Relaxed structures from a DFT study of iPrOH adsorbed on bare MgO(100)

They can include metastable forms and reference structures, such as a clean host or a free molecule. Learned potentials proposed many of the starting structures, and made any amorphous part.

A slab (C3H8Mg48O49), relaxed in r2SCAN+rVV10 with the first 32 atoms held:
108
Lattice="11.8655 0 0 0 11.8655 0 0 0 25" pbc="T T F"
O 1.464 1.476 5
O 4.431 1.476 5
O 7.397 1.476 5
O 10.364 1.476 5
Mg 2.948 2.96 5.04
Mg 5.915 2.96 5.04
Mg 8.881 2.96 5.04
Mg 11.847 2.96 5.04
O 1.464 4.442 5
O 4.431 4.442 5
O 7.397 4.442 5
O 10.364 4.442 5
Mg 2.948 5.926 5.04
Mg 5.915 5.926 5.04
Mg 8.881 5.926 5.04
Mg 11.847 5.926 5.04
O 1.464 7.408 5
O 4.431 7.408 5
O 7.397 7.408 5
O 10.364 7.408 5
Mg 2.948 8.892 5.04
Mg 5.915 8.892 5.04
Mg 8.881 8.892 5.04
Mg 11.847 8.892 5.04
O 1.464 10.375 5
O 4.431 10.375 5
O 7.397 10.375 5
O 10.364 10.375 5
Mg 2.948 11.859 5.04
Mg 5.915 11.859 5.04
Mg 8.881 11.859 5.04
Mg 11.847 11.859 5.04
Mg 1.458 1.471 7.128
Mg 4.434 1.478 7.117
Mg 7.4 1.476 7.118
Mg 10.368 1.47 7.128
O 2.948 2.959 7.123
O 5.914 2.96 7.12
O 8.878 2.963 7.115
O 11.853 2.959 7.124
Mg 1.465 4.443 7.12
Mg 4.433 4.444 7.118
Mg 7.398 4.443 7.119
Mg 10.362 4.443 7.117
O 2.949 5.925 7.12
O 5.914 5.926 7.12
O 8.88 5.926 7.119
O 11.847 5.925 7.119
Mg 1.465 7.409 7.117
Mg 4.432 7.409 7.118
Mg 7.398 7.409 7.119
Mg 10.362 7.409 7.119
O 2.95 8.891 7.116
O 5.914 8.891 7.12
O 8.879 8.89 7.119
O 11.846 8.889 7.119
Mg 1.456 10.38 7.127
Mg 4.433 10.373 7.115
Mg 7.399 10.375 7.119
Mg 10.366 10.379 7.126
O 2.948 11.863 7.122
O 5.913 11.858 7.119
O 8.878 11.856 7.119
O 11.85 11.86 7.14
O 4.436 1.476 9.241
O 7.395 1.476 9.238
O 10.352 1.489 9.214
Mg 2.962 2.975 9.197
Mg 5.92 2.959 9.199
Mg 8.881 2.957 9.196
Mg 11.831 2.973 9.194
O 1.465 4.447 9.241
O 4.434 4.445 9.241
O 7.398 4.443 9.24
O 10.362 4.447 9.237
Mg 2.947 5.929 9.199
Mg 5.916 5.926 9.2
Mg 8.881 5.925 9.199
Mg 11.847 5.927 9.199
O 1.465 7.407 9.239
O 4.431 7.409 9.24
O 7.397 7.408 9.241
O 10.364 7.406 9.24
Mg 2.948 8.889 9.192
Mg 5.915 8.892 9.199
Mg 8.878 8.89 9.199
Mg 11.848 8.885 9.192
O 1.476 10.364 9.227
O 4.434 10.374 9.239
O 7.394 10.375 9.24
O 10.349 10.357 9.241
Mg 2.966 11.847 9.178
Mg 5.919 11.859 9.198
Mg 8.877 11.861 9.201
O 1.498 1.505 9.288
Mg 11.803 11.826 9.308
H 1.019 1.015 10.903
O 0.369 0.441 11.39
H 1.795 10.852 11.73
H 11.375 9.97 12.08
C 1.063 11.441 12.302
H 2.505 1.072 12.898
C 0.029 10.501 12.881
C 1.778 0.398 13.357
H 11.151 11.065 13.449
H 0.497 9.771 13.543
H 1.06 0.999 13.919
H 2.315 11.617 14.054

A slab (C3H8Mg48O49), relaxed in r2SCAN+rVV10 with the first 32 atoms held:
108
Lattice="11.8655 0 0 0 11.8655 0 0 0 25" pbc="T T F"
O 1.464 1.476 5
O 4.431 1.476 5
O 7.397 1.476 5
O 10.364 1.476 5
Mg 2.948 2.96 5.04
Mg 5.915 2.96 5.04
Mg 8.881 2.96 5.04
Mg 11.847 2.96 5.04
O 1.464 4.442 5
O 4.431 4.442 5
O 7.397 4.442 5
O 10.364 4.442 5
Mg 2.948 5.926 5.04
Mg 5.915 5.926 5.04
Mg 8.881 5.926 5.04
Mg 11.847 5.926 5.04
O 1.464 7.408 5
O 4.431 7.408 5
O 7.397 7.408 5
O 10.364 7.408 5
Mg 2.948 8.892 5.04
Mg 5.915 8.892 5.04
Mg 8.881 8.892 5.04
Mg 11.847 8.892 5.04
O 1.464 10.375 5
O 4.431 10.375 5
O 7.397 10.375 5
O 10.364 10.375 5
Mg 2.948 11.859 5.04
Mg 5.915 11.859 5.04
Mg 8.881 11.859 5.04
Mg 11.847 11.859 5.04
Mg 1.461 1.47 7.128
Mg 4.429 1.476 7.118
Mg 7.395 1.478 7.118
Mg 10.371 1.471 7.129
O 2.95 2.963 7.115
O 5.915 2.96 7.12
O 8.881 2.958 7.123
O 11.841 2.959 7.124
Mg 1.467 4.443 7.117
Mg 4.43 4.443 7.119
Mg 7.396 4.444 7.118
Mg 10.363 4.443 7.12
O 2.949 5.926 7.119
O 5.914 5.926 7.12
O 8.88 5.925 7.12
O 11.847 5.925 7.119
Mg 1.466 7.409 7.118
Mg 4.431 7.409 7.119
Mg 7.397 7.409 7.119
Mg 10.364 7.409 7.117
O 2.95 8.89 7.119
O 5.914 8.891 7.12
O 8.878 8.891 7.116
O 11.848 8.889 7.119
Mg 1.462 10.379 7.126
Mg 4.429 10.375 7.119
Mg 7.395 10.373 7.115
Mg 10.372 10.38 7.128
O 2.951 11.856 7.119
O 5.916 11.858 7.119
O 8.881 11.863 7.122
O 11.844 11.86 7.14
O 1.476 1.489 9.214
O 4.434 1.476 9.238
O 7.393 1.476 9.242
Mg 2.948 2.957 9.196
Mg 5.909 2.959 9.199
Mg 8.866 2.975 9.197
Mg 11.863 2.973 9.194
O 1.466 4.447 9.237
O 4.431 4.443 9.24
O 7.395 4.445 9.242
O 10.364 4.447 9.241
Mg 2.948 5.925 9.199
Mg 5.913 5.926 9.2
Mg 8.881 5.929 9.199
Mg 11.848 5.927 9.199
O 1.464 7.406 9.24
O 4.432 7.408 9.241
O 7.397 7.409 9.24
O 10.364 7.407 9.239
Mg 2.95 8.89 9.199
Mg 5.913 8.892 9.199
Mg 8.881 8.889 9.192
Mg 11.847 8.885 9.193
O 1.48 10.357 9.241
O 4.435 10.375 9.24
O 7.395 10.374 9.239
O 10.353 10.364 9.228
Mg 8.863 11.847 9.179
Mg 2.951 11.861 9.201
Mg 5.91 11.859 9.198
O 10.331 1.505 9.288
Mg 0.026 11.826 9.308
H 10.812 1.014 10.904
O 11.464 0.44 11.389
H 10.043 10.847 11.732
H 0.467 9.974 12.08
C 10.773 11.439 12.303
H 9.331 1.069 12.901
C 11.812 10.503 12.881
C 10.059 0.394 13.359
H 0.688 11.07 13.448
H 11.348 9.771 13.543
H 10.777 0.994 13.921
H 9.523 11.611 14.055

A slab (C3H8Mg48O49), relaxed in r2SCAN+rVV10 with the first 32 atoms held:
108
Lattice="11.8655 0 0 0 11.8655 0 0 0 25" pbc="T T F"
O 1.464 1.476 5
O 4.431 1.476 5
O 7.397 1.476 5
O 10.364 1.476 5
Mg 2.948 2.96 5.04
Mg 5.915 2.96 5.04
Mg 8.881 2.96 5.04
Mg 11.847 2.96 5.04
O 1.464 4.442 5
O 4.431 4.442 5
O 7.397 4.442 5
O 10.364 4.442 5
Mg 2.948 5.926 5.04
Mg 5.915 5.926 5.04
Mg 8.881 5.926 5.04
Mg 11.847 5.926 5.04
O 1.464 7.408 5
O 4.431 7.408 5
O 7.397 7.408 5
O 10.364 7.408 5
Mg 2.948 8.892 5.04
Mg 5.915 8.892 5.04
Mg 8.881 8.892 5.04
Mg 11.847 8.892 5.04
O 1.464 10.375 5
O 4.431 10.375 5
O 7.397 10.375 5
O 10.364 10.375 5
Mg 2.948 11.859 5.04
Mg 5.915 11.859 5.04
Mg 8.881 11.859 5.04
Mg 11.847 11.859 5.04
Mg 1.46 1.473 7.127
Mg 4.431 1.478 7.118
Mg 7.397 1.479 7.117
Mg 10.371 1.471 7.129
O 2.95 2.961 7.119
O 5.914 2.96 7.119
O 8.878 2.962 7.115
O 11.85 2.963 7.119
Mg 1.465 4.441 7.119
Mg 4.431 4.442 7.119
Mg 7.397 4.441 7.119
Mg 10.364 4.44 7.118
O 2.949 5.926 7.119
O 5.914 5.926 7.12
O 8.88 5.926 7.12
O 11.847 5.927 7.119
Mg 1.466 7.407 7.116
Mg 4.431 7.408 7.117
Mg 7.396 7.407 7.117
Mg 10.362 7.407 7.119
O 2.95 8.889 7.115
O 5.915 8.891 7.12
O 8.881 8.892 7.122
O 11.842 8.892 7.124
Mg 1.459 10.383 7.129
Mg 4.431 10.376 7.116
Mg 7.397 10.375 7.119
Mg 10.369 10.383 7.129
O 2.951 11.86 7.118
O 5.915 11.858 7.119
O 8.88 11.853 7.123
O 11.845 11.855 7.14
Mg 8.867 0.011 9.192
O 1.481 1.491 9.242
O 4.435 1.476 9.24
O 7.393 1.478 9.237
O 10.353 1.487 9.214
Mg 2.949 2.961 9.2
Mg 5.915 2.959 9.199
Mg 8.883 2.959 9.196
Mg 11.844 2.961 9.199
O 1.464 4.446 9.241
O 4.432 4.443 9.241
O 7.397 4.443 9.24
O 10.364 4.445 9.239
Mg 2.948 5.925 9.198
Mg 5.913 5.924 9.199
Mg 8.881 5.92 9.198
Mg 11.847 5.921 9.198
O 1.467 7.406 9.239
O 4.431 7.409 9.24
O 7.394 7.406 9.241
O 10.363 7.404 9.243
Mg 2.953 8.893 9.187
Mg 5.91 8.893 9.198
Mg 8.863 8.877 9.193
Mg 11.857 8.876 9.188
O 1.48 10.364 9.227
O 4.433 10.376 9.24
O 7.392 10.376 9.241
Mg 2.954 11.86 9.192
Mg 5.912 11.859 9.198
Mg 0.018 0.031 9.319
O 10.33 10.344 9.285
H 10.766 10.815 10.895
O 11.336 11.463 11.392
H 0.944 9.138 11.564
H 2.094 11.292 11.943
H 11.132 8.888 12.118
C 0.225 9.356 12.36
C 0.08 10.858 12.538
H 1.29 0.755 12.801
C 1.414 11.538 12.764
H 0.595 8.893 13.276
H 11.292 11.052 13.399
H 1.866 11.204 13.699

A slab (C3H8Mg48O49), relaxed in r2SCAN+rVV10 with the first 32 atoms held:
108
Lattice="11.8655 0 0 0 11.8655 0 0 0 25" pbc="T T F"
O 1.464 1.476 5
O 4.431 1.476 5
O 7.397 1.476 5
O 10.364 1.476 5
Mg 2.948 2.96 5.04
Mg 5.915 2.96 5.04
Mg 8.881 2.96 5.04
Mg 11.847 2.96 5.04
O 1.464 4.442 5
O 4.431 4.442 5
O 7.397 4.442 5
O 10.364 4.442 5
Mg 2.948 5.926 5.04
Mg 5.915 5.926 5.04
Mg 8.881 5.926 5.04
Mg 11.847 5.926 5.04
O 1.464 7.408 5
O 4.431 7.408 5
O 7.397 7.408 5
O 10.364 7.408 5
Mg 2.948 8.892 5.04
Mg 5.915 8.892 5.04
Mg 8.881 8.892 5.04
Mg 11.847 8.892 5.04
O 1.464 10.375 5
O 4.431 10.375 5
O 7.397 10.375 5
O 10.364 10.375 5
Mg 2.948 11.859 5.04
Mg 5.915 11.859 5.04
Mg 8.881 11.859 5.04
Mg 11.847 11.859 5.04
O 8.881 -0.001 7.123
Mg 1.46 1.468 7.128
Mg 4.431 1.476 7.116
Mg 7.397 1.477 7.12
Mg 10.369 1.469 7.129
O 2.949 2.961 7.117
O 5.915 2.96 7.12
O 8.881 2.959 7.123
O 11.842 2.959 7.122
Mg 1.467 4.444 7.115
Mg 4.431 4.443 7.118
Mg 7.396 4.444 7.118
Mg 10.361 4.445 7.118
O 2.948 5.925 7.12
O 5.914 5.926 7.12
O 8.88 5.925 7.12
O 11.847 5.924 7.119
Mg 1.465 7.41 7.119
Mg 4.431 7.409 7.119
Mg 7.397 7.41 7.119
Mg 10.364 7.411 7.118
O 2.95 8.89 7.119
O 5.914 8.891 7.119
O 8.877 8.889 7.115
O 11.85 8.889 7.119
Mg 1.461 10.377 7.126
Mg 4.431 10.374 7.118
Mg 7.397 10.373 7.117
Mg 10.37 10.379 7.128
O 2.95 11.857 7.119
O 5.915 11.859 7.119
O 11.845 11.861 7.14
O 1.476 1.487 9.228
O 4.433 1.476 9.239
O 7.393 1.476 9.241
Mg 2.951 2.959 9.192
Mg 5.911 2.958 9.199
Mg 8.865 2.974 9.197
Mg 11.858 2.977 9.179
O 1.466 4.445 9.24
O 4.431 4.442 9.24
O 7.395 4.445 9.242
O 10.364 4.447 9.242
Mg 2.948 5.926 9.199
Mg 5.913 5.927 9.2
Mg 8.881 5.931 9.199
Mg 11.847 5.93 9.198
O 1.465 7.405 9.24
O 4.432 7.408 9.241
O 7.397 7.409 9.24
O 10.364 7.406 9.238
Mg 2.95 8.89 9.199
Mg 5.915 8.892 9.199
Mg 8.883 8.892 9.196
Mg 11.844 8.889 9.201
O 1.483 10.36 9.241
O 4.434 10.375 9.24
O 7.393 10.374 9.237
O 10.351 10.363 9.213
Mg 8.867 11.842 9.194
Mg 2.955 11.859 9.193
Mg 5.912 11.858 9.198
O 10.335 1.509 9.288
Mg 0.014 11.813 9.308
H 10.823 1.029 10.9
O 11.394 0.376 11.388
H 1 1.782 11.739
H 1.841 11.351 12.12
C 0.391 1.064 12.308
C 1.304 0.018 12.909
H 10.771 2.53 12.87
C 11.429 1.798 13.345
H 0.719 11.153 13.471
H 2.03 0.478 13.58
H 10.812 1.092 13.904
H 0.208 2.331 14.047
